Relaxed structures: Im-3m Na(110) on P-3m1 PdTe2(0001)

6 cells of Na(110) on 5 of PdTe2(0001), with [1-1-1] along [1-100]; the film is strained by −1.1% and −3.0% in the plane and +1.7% along its normal. The learned potential PET-MAD placed the film on the substrate, for up to three pairs of terminations. DFT then relaxed up to 6 Å on each side of the interface, with the rest of the substrate held and the rest of the film rigid, and the same atoms of each slab alone.

The interface (Na24Pd15Te30), relaxed in r2SCAN+rVV10:
69
Lattice="0 7.0247 0 -10.1392 -3.5123 0 0 0 38.4" pbc="T T F"
Te -8.113 -2.342 7.069
Te -6.085 1.171 7.069
Te -2.03 1.171 7.069
Te -4.058 4.683 7.069
Te -0.002 4.683 7.069
Pd -8.113 -0.001 8.438
Pd -4.057 -0.001 8.438
Pd -0.002 -0.001 8.438
Pd -6.085 3.511 8.438
Pd -2.03 3.511 8.438
Te -6.087 -1.171 9.781
Te -8.115 2.341 9.781
Te -4.059 2.341 9.781
Te -0.003 2.341 9.781
Te -2.031 5.853 9.781
Te -8.111 -2.342 12.243
Te -6.084 1.171 12.243
Te -2.028 1.171 12.243
Te -4.056 4.683 12.243
Te 0 4.683 12.243
Pd -8.111 0 13.611
Pd -4.056 0 13.611
Pd 0 0 13.611
Pd -6.084 3.512 13.611
Pd -2.028 3.512 13.611
Te -6.084 -1.171 14.978
Te -8.111 2.342 14.978
Te -4.056 2.342 14.978
Te 0 2.342 14.978
Te -2.028 5.854 14.978
Te -8.118 -2.348 17.335
Te -10.133 1.199 17.343
Te -6.112 1.181 17.302
Te -2.021 1.157 17.34
Te -4.025 4.689 17.32
Pd -8.101 0.031 18.726
Pd -4.028 -0.021 18.703
Pd -6.099 3.504 18.699
Pd -2.041 3.528 18.724
Pd -10.129 -3.508 18.759
Te -6.04 -1.173 20.071
Te -4.117 2.307 20.072
Te -0.009 2.41 20.09
Te -8.116 2.365 20.257
Te -1.947 5.839 20.267
Na -3.868 -0.011 22.194
Na -6.128 3.64 22.217
Na -9.934 -2.933 22.348
Na -2.61 3.396 22.319
Na -7.122 0.261 22.436
Na -10.039 1.026 22.352
Na -8.385 -1.119 25.413
Na -1.633 0.154 25.353
Na -4.92 1.604 25.366
Na -8.327 2.424 25.393
Na -4.918 5.099 25.367
Na -1.53 3.681 25.582
Na -10.026 -2.118 28.43
Na -3.267 -0.947 28.43
Na -6.646 0.224 28.43
Na -10.026 1.394 28.43
Na -3.267 2.565 28.43
Na -6.646 3.736 28.43
Na -8.336 -0.945 31.374
Na -1.577 0.226 31.374
Na -4.957 1.397 31.374
Na -8.336 2.567 31.374
Na -1.577 3.738 31.374
Na -4.957 4.909 31.374

The strained slab of Im-3m Na(110) alone (Na24), relaxed in r2SCAN+rVV10:
24
Lattice="0 7.0247 0 -10.1392 -3.5123 0 0 0 22.4" pbc="T T F"
Na -10.03 -2.1 6.782
Na -3.253 -0.928 6.788
Na -6.626 0.264 6.798
Na -10.012 1.409 6.789
Na -3.269 2.586 6.787
Na -6.646 3.779 6.771
Na -8.341 -0.92 9.712
Na -1.559 0.24 9.717
Na -4.939 1.418 9.725
Na -8.32 2.59 9.711
Na -1.589 3.76 9.718
Na -4.968 4.936 9.704
Na -10.024 -2.109 12.685
Na -3.265 -0.938 12.685
Na -6.644 0.233 12.685
Na -10.024 1.404 12.685
Na -3.265 2.574 12.685
Na -6.644 3.745 12.685
Na -8.334 -0.936 15.629
Na -1.575 0.235 15.629
Na -4.955 1.406 15.629
Na -8.334 2.577 15.629
Na -1.575 3.747 15.629
Na -4.955 4.918 15.629
